Relaxed structures from a DFT study of these cases:
- interstitial Cl in Al3Ti (I4/mmm)
- off-center Cl on Ti's site in Al3Ti (I4/mmm)
- Cl on Al's site in Al3Ti (I4/mmm)

They can include metastable forms and reference structures, such as a clean host or a free molecule. Learned potentials proposed many of the starting structures, and made any amorphous part.

A periodic cell (Al192ClTi64), relaxed in r2SCAN:
257
Lattice="0 0 17.1116 0 15.3065 8.5558 -15.3065 0 8.5558" pbc="T T T"
Al -1.913 0 2.866
Al -7.667 0 4.286
Ti -1.913 5.734 4.28
Al -3.923 0 4.44
Ti -1.913 1.986 4.354
Al -9.573 0 6.419
Al -7.667 1.923 6.425
Al -5.753 3.84 6.427
Al -1.913 3.846 6.434
Al -3.831 5.749 6.421
Al -1.913 7.656 6.415
Al -5.778 0 6.455
Al -1.913 0 6.461
Al -3.844 1.934 6.45
Ti -15.108 0 8.459
Ti -11.489 0 8.557
Ti -7.667 0 8.561
Ti -3.834 0 8.563
Al -9.571 1.918 8.558
Al -5.751 1.92 8.565
Al -1.913 1.92 8.566
Al -13.344 1.954 8.559
Ti -11.467 3.843 8.556
Ti -7.66 3.836 8.558
Ti -3.831 3.836 8.559
Al -5.742 5.749 8.557
Al -1.913 5.751 8.558
Ti -3.825 7.666 8.555
Ti -0.002 7.666 8.555
Al -5.743 9.566 8.558
Al -1.913 9.587 8.557
Al -13.394 0 10.721
Al -9.572 0 10.694
Al -5.753 0 10.684
Al -1.913 0 10.68
Al -11.471 1.918 10.706
Al -7.662 1.918 10.692
Al -3.833 1.92 10.682
Al -13.372 3.842 10.708
Al -9.565 3.835 10.696
Al -5.747 3.836 10.689
Al -1.913 3.836 10.685
Al -11.473 5.748 10.696
Al -7.653 5.748 10.693
Al -3.829 5.752 10.687
Al -9.567 7.653 10.694
Al -5.738 7.661 10.693
Al -1.913 7.666 10.691
Al -7.66 9.559 10.696
Al -3.822 9.581 10.696
Al -0.005 9.581 10.696
Al -5.761 11.464 10.708
Al -1.913 11.528 10.678
Al -15.249 1.938 10.765
Al -3.884 13.369 10.765
Al -11.466 0 12.842
Al -7.663 0 12.822
Al -3.841 0 12.775
Ti -9.567 1.92 12.835
Ti -5.754 1.921 12.816
Ti -1.913 1.925 12.802
Al -15.28 3.845 12.849
Al -11.466 3.841 12.841
Al -7.659 3.837 12.827
Al -3.839 3.841 12.798
Ti -13.384 5.748 12.837
Ti -9.565 5.748 12.833
Ti -5.746 5.75 12.827
Ti -1.913 5.753 12.82
Al -15.305 7.648 12.83
Al -11.476 7.653 12.832
Al -7.657 7.654 12.832
Al -3.829 7.659 12.83
Ti -13.387 9.556 12.827
Ti -9.568 9.558 12.833
Ti -5.749 9.558 12.837
Ti -1.913 9.573 12.836
Al -11.474 11.47 12.827
Al -7.667 11.465 12.841
Al -3.853 11.461 12.849
Ti -9.566 13.386 12.835
Ti -13.355 1.933 12.863
Ti -1.913 13.32 12.91
Ti -5.778 13.373 12.863
Al -15.21 0 12.996
Al -1.913 0 14.822
Al -5.787 0 14.93
Al -3.877 1.921 14.908
Al -1.913 3.897 14.874
Al -13.355 0 15.011
Al -9.56 0 14.975
Al -15.289 1.934 15.006
Al -11.466 1.923 14.981
Al -7.666 1.927 14.964
Al -13.38 3.84 14.983
Al -9.565 3.838 14.974
Al -5.754 3.842 14.962
Al -15.302 5.749 14.977
Al -11.475 5.748 14.977
Al -7.657 5.747 14.971
Al -3.842 5.75 14.965
Al -13.388 7.652 14.973
Al -9.567 7.653 14.973
Al -5.745 7.654 14.973
Al -1.913 7.65 14.971
Al -15.291 9.556 14.965
Al -11.476 9.56 14.971
Al -7.658 9.559 14.977
Al -3.831 9.558 14.977
Al -13.379 11.464 14.962
Al -9.568 11.468 14.974
Al -5.753 11.466 14.983
Al -1.913 11.461 14.99
Al -11.467 13.379 14.964
Al -7.667 13.383 14.981
Al -3.844 13.373 15.006
Al -1.913 2.046 16.715
Ti -4.025 0 17.015
Ti -15.299 0 17.118
Ti -11.466 0 17.117
Ti -7.644 0 17.113
Al -13.382 1.92 17.121
Al -9.563 1.918 17.114
Al -5.789 1.954 17.115
Ti -15.302 3.836 17.114
Ti -11.473 3.836 17.114
Ti -7.666 3.843 17.112
Ti -3.841 3.815 17.103
Al -13.391 5.749 17.112
Al -9.569 5.748 17.113
Al -5.743 5.74 17.114
Al -1.913 5.72 17.113
Ti -7.654 7.65 17.112
Ti -3.825 7.641 17.11
Ti -0.002 7.641 17.11
Ti -11.479 7.657 17.112
Al -13.39 9.566 17.114
Al -9.564 9.559 17.113
Al -5.742 9.558 17.112
Al -1.913 9.556 17.114
Ti -15.292 11.492 17.103
Ti -11.467 11.463 17.112
Ti -7.66 11.471 17.114
Ti -3.831 11.47 17.114
Al -13.344 13.353 17.115
Al -9.571 13.388 17.114
Al -5.751 13.387 17.121
Al -1.913 13.386 17.122
Cl -1.913 0 17.879
Al -13.38 0 19.24
Al -15.3 1.92 19.237
Al -11.471 1.918 19.248
Al -13.386 3.836 19.245
Al -1.913 3.778 19.234
Al -11.48 5.748 19.249
Al -15.304 5.752 19.243
Al -5.738 7.645 19.249
Al -1.913 7.641 19.247
Al -13.395 7.661 19.249
Al -9.567 7.653 19.249
Al -7.653 9.558 19.249
Al -3.829 9.555 19.243
Al -5.747 11.471 19.245
Al -1.913 11.47 19.241
Al -7.662 13.389 19.248
Al -3.833 13.386 19.237
Al -9.562 0 19.25
Al -5.739 0 19.277
Al -7.662 1.918 19.261
Al -3.884 1.938 19.321
Al -9.568 3.835 19.251
Al -5.761 3.842 19.264
Al -7.66 5.748 19.252
Al -3.822 5.725 19.251
Al -0.005 5.725 19.251
Al -11.473 9.559 19.252
Al -13.372 11.464 19.264
Al -9.565 11.472 19.251
Al -15.249 13.369 19.321
Al -11.471 13.389 19.261
Al -15.292 0 21.331
Al -11.47 0 21.378
Ti -13.379 1.921 21.372
Ti -9.566 1.92 21.391
Ti -5.778 1.933 21.419
Al -15.294 3.841 21.354
Al -11.474 3.837 21.382
Al -7.667 3.841 21.396
Al -3.853 3.845 21.405
Ti -9.568 5.748 21.389
Ti -5.749 5.748 21.393
Ti -13.387 5.75 21.383
Al -3.829 7.648 21.386
Al -15.305 7.659 21.386
Al -11.476 7.654 21.388
Al -7.657 7.653 21.388
Ti -13.384 9.558 21.393
Ti -9.565 9.558 21.389
Ti -5.746 9.556 21.383
Ti -1.913 9.553 21.376
Al -15.28 11.461 21.405
Al -11.466 11.465 21.396
Al -7.659 11.47 21.382
Al -3.839 11.465 21.354
Ti -13.355 13.373 21.419
Ti -9.567 13.386 21.391
Ti -5.754 13.385 21.372
Ti -1.913 13.381 21.358
Al -1.913 11.41 23.43
Al -13.346 0 23.486
Al -15.256 1.921 23.464
Al -11.467 1.927 23.52
Al -13.379 3.842 23.518
Al -9.568 3.838 23.53
Al -11.476 5.747 23.527
Al -7.658 5.748 23.532
Al -15.291 5.75 23.521
Al -13.388 7.654 23.528
Al -9.567 7.653 23.529
Al -5.745 7.652 23.528
Al -15.302 9.558 23.533
Al -11.475 9.559 23.532
Al -7.657 9.56 23.527
Al -3.842 9.556 23.521
Al -13.38 11.466 23.539
Al -9.565 11.468 23.53
Al -5.754 11.464 23.518
Al -11.466 13.383 23.537
Al -7.666 13.379 23.52
Al -3.877 13.385 23.464
Al -15.289 13.373 23.562
Al -1.913 13.261 25.271
Ti -15.292 3.815 25.659
Al -13.39 5.74 25.669
Al -9.564 5.748 25.669
Ti -11.479 7.65 25.667
Ti -7.654 7.657 25.667
Al -13.391 9.558 25.668
Al -9.569 9.559 25.669
Ti -15.302 11.47 25.67
Ti -11.473 11.471 25.67
Ti -7.666 11.463 25.668
Ti -3.841 11.492 25.659
Al -13.382 13.387 25.677
Al -9.563 13.388 25.669
Al -5.789 13.353 25.671
Al -13.395 7.645 27.804
Al -15.304 9.555 27.799
Al -11.48 9.558 27.804
Al -13.386 11.471 27.801
Al -9.568 11.472 27.807
Al -15.3 13.386 27.793
Al -11.471 13.389 27.804
Al -7.662 13.389 27.817
Al -15.294 11.465 29.909
Ti -13.379 13.385 29.927
Al -15.256 13.385 32.02

A periodic cell (Al192ClTi63), relaxed in r2SCAN:
256
Lattice="0 0 17.1116 0 15.3065 8.5558 -15.3065 0 8.5558" pbc="T T T"
Cl 0 0 0.968
Al -2.093 0 2.231
Al 0 2.093 2.231
Al -7.652 0 4.277
Al -3.857 0 4.341
Al 0 0 4.295
Ti -1.913 1.913 4.26
Al 0 3.857 4.341
Al 0 7.652 4.277
Al -9.563 0 6.414
Al -5.749 0 6.425
Al -1.911 0 6.42
Al -7.651 1.917 6.415
Al -3.828 1.915 6.419
Al 0 1.911 6.42
Al -5.742 3.828 6.415
Al -1.915 3.828 6.419
Al -3.828 5.742 6.415
Al 0 5.749 6.425
Al -1.917 7.651 6.415
Al 0 9.563 6.414
Ti -11.447 0 8.553
Ti -7.653 0 8.556
Ti -3.827 0 8.557
Ti 0 0 8.563
Al -9.558 1.922 8.55
Al -5.739 1.913 8.56
Al -1.911 1.911 8.565
Ti -7.649 3.83 8.554
Ti -3.824 3.824 8.555
Ti 0 3.827 8.557
Al -5.738 5.738 8.554
Al -1.913 5.739 8.56
Ti -3.83 7.649 8.554
Ti 0 7.653 8.556
Al -1.922 9.558 8.55
Ti 0 11.447 8.553
Al -9.579 0 10.698
Al -5.741 0 10.696
Al -1.91 0 10.709
Al -7.655 1.913 10.693
Al -3.827 1.909 10.7
Al 0 1.91 10.709
Al -11.454 1.953 10.673
Al -9.549 3.842 10.693
Al -5.739 3.827 10.694
Al -1.909 3.827 10.7
Al -13.354 3.852 10.673
Al -7.649 5.744 10.693
Al -3.827 5.739 10.694
Al 0 5.741 10.696
Al -11.465 5.758 10.693
Al -5.744 7.649 10.693
Al -9.563 7.658 10.693
Al -1.913 7.655 10.693
Al -3.842 9.549 10.693
Al -7.658 9.563 10.693
Al 0 9.579 10.698
Al -5.758 11.465 10.693
Al -1.953 11.454 10.673
Al -3.852 13.354 10.673
Al -13.214 0 10.787
Al 0 13.214 10.787
Al -7.655 0 12.832
Al -3.831 0 12.846
Ti -13.394 1.913 12.816
Ti -9.557 1.922 12.836
Ti -5.747 1.916 12.83
Al -11.476 3.831 12.836
Al -7.651 3.832 12.832
Al -3.828 3.828 12.828
Al 0 3.831 12.846
Ti -13.385 5.749 12.836
Ti -9.563 5.743 12.832
Ti -5.743 5.743 12.83
Ti -1.916 5.747 12.83
Al -11.475 7.655 12.832
Al -7.653 7.653 12.831
Al -3.832 7.651 12.832
Al 0 7.655 12.832
Ti -13.39 9.559 12.83
Ti -9.564 9.564 12.83
Ti -5.743 9.563 12.832
Ti -1.922 9.557 12.836
Al -7.655 11.475 12.832
Al -3.831 11.476 12.836
Ti -9.559 13.39 12.83
Ti -5.749 13.385 12.836
Ti -1.913 13.394 12.816
Al -11.449 0 12.897
Al 0 0 12.907
Ti -1.911 1.911 12.853
Al 0 11.449 12.897
Al -13.396 0 14.975
Al -9.557 0 14.981
Al -5.744 0 14.97
Al -1.96 0 14.99
Al -11.479 1.915 14.975
Al -7.655 1.917 14.971
Al -3.847 1.929 14.97
Al 0 1.96 14.99
Al -13.391 3.828 14.975
Al -9.565 3.828 14.971
Al -5.75 3.836 14.968
Al -1.929 3.847 14.97
Al -11.478 5.742 14.971
Al -7.656 5.743 14.97
Al 0 5.744 14.97
Al -3.836 5.75 14.968
Al -13.39 7.651 14.971
Al -9.563 7.65 14.97
Al -5.743 7.656 14.97
Al -1.917 7.655 14.971
Al -11.471 9.556 14.968
Al -7.65 9.563 14.97
Al -3.828 9.565 14.971
Al 0 9.557 14.981
Al -13.377 11.459 14.97
Al -9.556 11.471 14.968
Al -5.742 11.478 14.971
Al -1.915 11.479 14.975
Al -11.459 13.377 14.97
Al -7.651 13.39 14.971
Al -3.828 13.391 14.975
Al 0 13.396 14.975
Ti -11.48 0 17.113
Ti -7.654 0 17.111
Ti -3.86 0 17.108
Al -13.396 1.911 17.121
Al -9.567 1.913 17.116
Al -5.748 1.922 17.106
Al -1.921 1.921 17.053
Ti -11.483 3.824 17.111
Ti -7.657 3.83 17.11
Ti -3.85 3.85 17.105
Ti 0 3.86 17.108
Al -13.393 5.739 17.116
Al -9.568 5.738 17.109
Al -5.75 5.75 17.106
Al -1.922 5.748 17.106
Ti -11.476 7.649 17.11
Ti -7.653 7.653 17.109
Ti -3.83 7.657 17.11
Ti 0 7.654 17.111
Al -13.385 9.558 17.106
Al -9.557 9.557 17.106
Al -5.738 9.568 17.109
Al -1.913 9.567 17.116
Ti -11.456 11.456 17.105
Ti -7.649 11.476 17.11
Ti -3.824 11.483 17.111
Ti 0 11.48 17.113
Al -13.386 13.386 17.053
Al -9.558 13.385 17.106
Al -5.739 13.393 17.116
Al -1.911 13.396 17.121
Al -7.652 1.913 19.249
Al -3.852 1.953 19.229
Al -9.567 3.827 19.25
Al -5.758 3.842 19.249
Al -1.953 3.852 19.229
Al -11.479 5.739 19.25
Al -7.658 5.744 19.249
Al -3.842 5.758 19.249
Al -9.563 7.649 19.249
Al -13.394 7.655 19.249
Al -5.744 7.658 19.249
Al -1.913 7.652 19.249
Al -11.465 9.549 19.249
Al -7.649 9.563 19.249
Al -3.827 9.567 19.25
Al -13.354 11.454 19.229
Al -9.549 11.465 19.249
Al -5.739 11.479 19.25
Al -11.454 13.354 19.229
Al -7.655 13.394 19.249
Al -13.396 0 19.265
Al -9.565 0 19.252
Al -5.728 0 19.254
Al -11.48 1.909 19.255
Al -13.397 3.827 19.255
Al 0 5.728 19.254
Al 0 9.565 19.252
Al -1.909 11.48 19.255
Al -3.827 13.397 19.255
Al 0 13.396 19.265
Al -11.475 0 21.402
Ti -13.395 1.911 21.408
Ti -9.559 1.916 21.386
Ti -5.749 1.922 21.392
Al -11.478 3.828 21.384
Al -7.655 3.832 21.388
Al -3.831 3.831 21.391
Ti -13.39 5.747 21.386
Ti -9.564 5.743 21.386
Ti -5.743 5.743 21.388
Ti -1.922 5.749 21.392
Al -11.475 7.651 21.388
Al -7.653 7.653 21.387
Al -3.832 7.655 21.388
Ti -13.385 9.557 21.392
Ti -9.563 9.563 21.388
Ti -5.743 9.564 21.386
Ti -1.916 9.559 21.386
Al -11.476 11.476 21.391
Al -7.651 11.475 21.388
Al -3.828 11.478 21.384
Al 0 11.475 21.402
Ti -13.394 13.394 21.372
Ti -9.557 13.385 21.392
Ti -5.747 13.39 21.386
Ti -1.911 13.395 21.408
Al -13.346 0 23.545
Al -11.459 1.929 23.526
Al -13.377 3.847 23.526
Al -9.556 3.836 23.524
Al -7.65 5.743 23.526
Al -11.471 5.75 23.524
Al -13.39 7.655 23.527
Al -9.563 7.656 23.526
Al -5.743 7.65 23.526
Al -11.478 9.565 23.527
Al -7.656 9.563 23.526
Al -3.836 9.556 23.524
Al -13.391 11.479 23.531
Al -9.565 11.478 23.527
Al -5.75 11.471 23.524
Al -1.929 11.459 23.526
Al 0 13.346 23.545
Al -11.479 13.391 23.531
Al -7.655 13.39 23.527
Al -3.847 13.377 23.526
Al -13.386 1.921 25.608
Al -1.921 13.386 25.608
Ti -11.456 3.85 25.661
Al -13.385 5.748 25.662
Al -9.557 5.75 25.662
Ti -11.476 7.657 25.665
Ti -7.653 7.653 25.665
Al -13.393 9.567 25.672
Al -9.568 9.568 25.665
Al -5.75 9.557 25.662
Ti -11.483 11.483 25.666
Ti -7.657 11.476 25.665
Ti -3.85 11.456 25.661
Al -13.396 13.396 25.676
Al -9.567 13.393 25.672
Al -5.748 13.385 25.662
Al -13.394 7.652 27.805
Al -11.479 9.567 27.806
Al -13.397 11.48 27.811
Al -9.567 11.479 27.806
Al -11.48 13.397 27.811
Al -7.652 13.394 27.805
Al -11.478 11.478 29.94
Ti -13.395 13.395 29.964

A periodic cell (Al191ClTi64), relaxed in r2SCAN:
256
Lattice="0 0 17.1116 0 15.3065 8.5558 -15.3065 0 8.5558" pbc="T T T"
Al 0 1.91 2.15
Al -1.913 0.035 2.273
Al -7.658 0.004 4.283
Al -3.837 0.01 4.333
Ti -5.744 1.917 4.281
Ti -1.913 1.926 4.298
Al -3.83 3.831 4.283
Ti -1.913 5.74 4.278
Al -9.571 0 6.418
Al -5.747 0.004 6.426
Al -1.913 0.005 6.431
Al -7.658 1.916 6.419
Al -3.83 1.92 6.426
Al -5.742 3.831 6.419
Al -1.913 3.832 6.42
Al -3.827 5.744 6.418
Al 0 5.744 6.418
Al -1.913 7.66 6.416
Al 0 9.57 6.406
Ti -7.657 0.001 8.556
Ti -3.829 0.002 8.556
Al -13.421 1.885 8.556
Al -9.574 1.91 8.556
Al -5.743 1.917 8.556
Al -1.913 1.919 8.556
Ti -11.489 3.817 8.556
Ti -7.655 3.828 8.556
Ti -3.828 3.831 8.556
Ti 0.001 3.831 8.556
Al -9.567 5.74 8.556
Al -5.737 5.747 8.556
Al -1.913 5.747 8.556
Ti -7.644 7.662 8.556
Ti -3.82 7.668 8.556
Ti -0.007 7.668 8.556
Al -5.712 9.595 8.556
Al -1.913 9.587 8.556
Ti -3.718 11.588 8.556
Ti -0.108 11.588 8.556
Cl -1.913 13.393 8.556
Ti -0.108 15.198 8.556
Al -13.397 0 10.706
Al -9.571 0 10.694
Al -5.747 0.004 10.685
Al -1.913 0.005 10.68
Al -11.486 1.91 10.692
Al -7.658 1.916 10.693
Al -3.83 1.92 10.685
Al -13.397 3.821 10.692
Al -9.568 3.827 10.692
Al -5.742 3.831 10.693
Al -1.913 3.832 10.692
Al -11.48 5.738 10.692
Al -7.653 5.741 10.692
Al -3.827 5.744 10.694
Al 0 5.744 10.694
Al -9.565 7.653 10.692
Al -5.736 7.659 10.692
Al -1.913 7.66 10.696
Al -7.647 9.57 10.692
Al -3.827 9.57 10.706
Al 0 9.57 10.706
Al -5.736 11.479 10.706
Al -1.913 11.445 10.828
Al -3.861 13.393 10.828
Al -11.476 0.004 12.839
Al -7.658 0.004 12.828
Al -3.837 0.01 12.778
Ti -13.389 1.917 12.836
Ti -9.567 1.915 12.834
Ti -5.744 1.917 12.831
Ti -1.913 1.926 12.813
Al -15.303 3.831 12.839
Al -11.479 3.828 12.834
Al -7.655 3.828 12.834
Al -3.83 3.831 12.828
Ti -13.392 5.74 12.834
Ti -9.567 5.74 12.834
Ti -5.741 5.74 12.834
Ti -1.913 5.74 12.834
Al -15.303 7.649 12.828
Al -3.83 7.649 12.839
Al -11.479 7.652 12.834
Al -7.655 7.652 12.834
Ti -13.389 9.563 12.831
Ti -9.567 9.565 12.834
Ti -5.744 9.563 12.836
Al -11.476 11.476 12.828
Al -7.658 11.476 12.839
Ti -9.567 13.393 12.834
Al -15.296 0.01 12.889
Ti -1.913 9.554 12.854
Al -3.837 11.47 12.889
Ti -5.753 13.393 12.854
Ti -1.913 13.393 12.851
Al -1.913 0.035 14.839
Al -13.386 0.004 14.982
Al -9.563 0 14.974
Al -5.736 0 14.961
Al -15.303 1.92 14.982
Al -11.475 1.916 14.975
Al -7.647 1.91 14.975
Al -3.827 1.91 14.961
Al 0 1.91 14.961
Al -13.391 3.831 14.975
Al -9.565 3.827 14.975
Al -5.736 3.821 14.975
Al -1.913 3.82 14.972
Al -11.48 5.741 14.975
Al -7.653 5.738 14.975
Al -3.827 5.736 14.974
Al 0 5.736 14.974
Al -5.742 7.649 14.975
Al -1.913 7.648 14.975
Al -13.397 7.659 14.975
Al -9.568 7.653 14.975
Al -11.486 9.57 14.975
Al -7.658 9.564 14.975
Al -3.83 9.56 14.982
Al -13.397 11.479 14.961
Al -9.571 11.48 14.974
Al -5.747 11.476 14.982
Al -1.913 11.474 14.987
Al -11.486 13.393 14.972
Al -7.659 13.393 14.975
Al -3.832 13.393 14.987
Ti -15.304 0.002 17.112
Ti -11.476 0.001 17.112
Al -13.39 1.917 17.112
Al -9.559 1.91 17.112
Al -5.712 1.885 17.112
Al -1.913 1.893 17.112
Ti -11.479 3.828 17.112
Ti -7.644 3.817 17.112
Ti -3.82 3.812 17.112
Ti -0.007 3.812 17.112
Al -13.396 5.747 17.112
Al -9.567 5.74 17.112
Al -5.737 5.732 17.112
Al -1.913 5.732 17.112
Ti -3.828 7.649 17.112
Ti 0.001 7.649 17.112
Ti -11.489 7.662 17.112
Ti -7.655 7.652 17.112
Al -13.421 9.595 17.112
Al -9.574 9.57 17.112
Al -5.743 9.563 17.112
Al -1.913 9.561 17.112
Ti -11.495 11.487 17.112
Ti -7.657 11.479 17.112
Ti -3.829 11.477 17.112
Al -13.413 13.393 17.112
Al -9.574 13.393 17.112
Al -5.745 13.393 17.112
Al -1.913 13.393 17.112
Ti -11.495 15.3 17.112
Al -13.386 0.004 19.241
Al -9.563 0 19.249
Al -15.303 1.92 19.241
Al -11.475 1.916 19.249
Al -7.647 1.91 19.248
Al -13.391 3.831 19.249
Al -9.565 3.827 19.248
Al -5.736 3.821 19.248
Al -11.48 5.741 19.248
Al -7.653 5.738 19.248
Al -3.827 5.736 19.249
Al 0 5.736 19.249
Al -5.742 7.649 19.249
Al -1.913 7.648 19.248
Al -13.397 7.659 19.248
Al -9.568 7.653 19.248
Al -11.486 9.57 19.248
Al -7.658 9.564 19.249
Al -3.83 9.56 19.241
Al -9.571 11.48 19.249
Al -5.747 11.476 19.241
Al -1.913 11.474 19.236
Al -7.659 13.393 19.248
Al -3.832 13.393 19.236
Al -5.736 0 19.262
Al -3.827 1.91 19.262
Al -1.913 3.82 19.252
Al -13.397 11.479 19.262
Al -11.486 13.393 19.252
Al -15.272 13.393 19.384
Al -15.296 0.01 21.334
Al -3.837 11.47 21.334
Al -11.476 0.004 21.384
Ti -13.389 1.917 21.387
Ti -9.567 1.915 21.39
Al -15.303 3.831 21.384
Al -11.479 3.828 21.39
Al -7.655 3.828 21.389
Ti -13.392 5.74 21.39
Ti -9.567 5.74 21.39
Ti -5.741 5.74 21.39
Al -15.303 7.649 21.395
Al -3.83 7.649 21.384
Al -11.479 7.652 21.389
Al -7.655 7.652 21.39
Ti -13.389 9.563 21.392
Ti -9.567 9.565 21.39
Ti -5.744 9.563 21.387
Ti -1.913 9.554 21.369
Al -15.296 11.47 21.445
Al -11.476 11.476 21.395
Al -7.658 11.476 21.384
Ti -13.381 13.393 21.41
Ti -9.567 13.393 21.39
Ti -5.753 13.393 21.369
Ti -1.913 13.393 21.372
Al -1.913 11.445 23.395
Al -3.861 13.393 23.395
Al -13.397 0 23.517
Al -11.486 1.91 23.531
Al -13.397 3.821 23.531
Al -9.568 3.827 23.531
Al -11.48 5.738 23.531
Al -7.653 5.741 23.531
Al -13.391 7.649 23.53
Al -9.565 7.653 23.531
Al -5.736 7.659 23.531
Al -15.303 9.56 23.538
Al -11.475 9.564 23.53
Al -7.647 9.57 23.531
Al -3.827 9.57 23.517
Al -13.386 11.476 23.538
Al -9.563 11.48 23.53
Al -5.736 11.479 23.517
Al -15.301 13.393 23.543
Al -11.474 13.393 23.531
Al -7.647 13.393 23.528
Al -13.396 5.732 25.667
Ti -11.479 7.652 25.667
Al -13.39 9.563 25.667
Al -9.559 9.57 25.667
Ti -15.304 11.477 25.667
Ti -11.476 11.479 25.667
Ti -7.638 11.487 25.667
Al -13.388 13.393 25.667
Al -9.559 13.393 25.667
Al -5.72 13.393 25.667
Ti -3.718 15.198 25.667
Ti -7.638 15.3 25.667
Al -13.391 7.649 27.804
Al -15.303 9.56 27.797
Al -11.475 9.564 27.804
Al -13.386 11.476 27.797
Al -9.563 11.48 27.805
Al -15.301 13.393 27.792
Al -11.474 13.393 27.804
Al -7.647 13.393 27.807
Al -15.296 11.47 29.89
Ti -13.381 13.393 29.925
Al -15.272 13.393 31.951
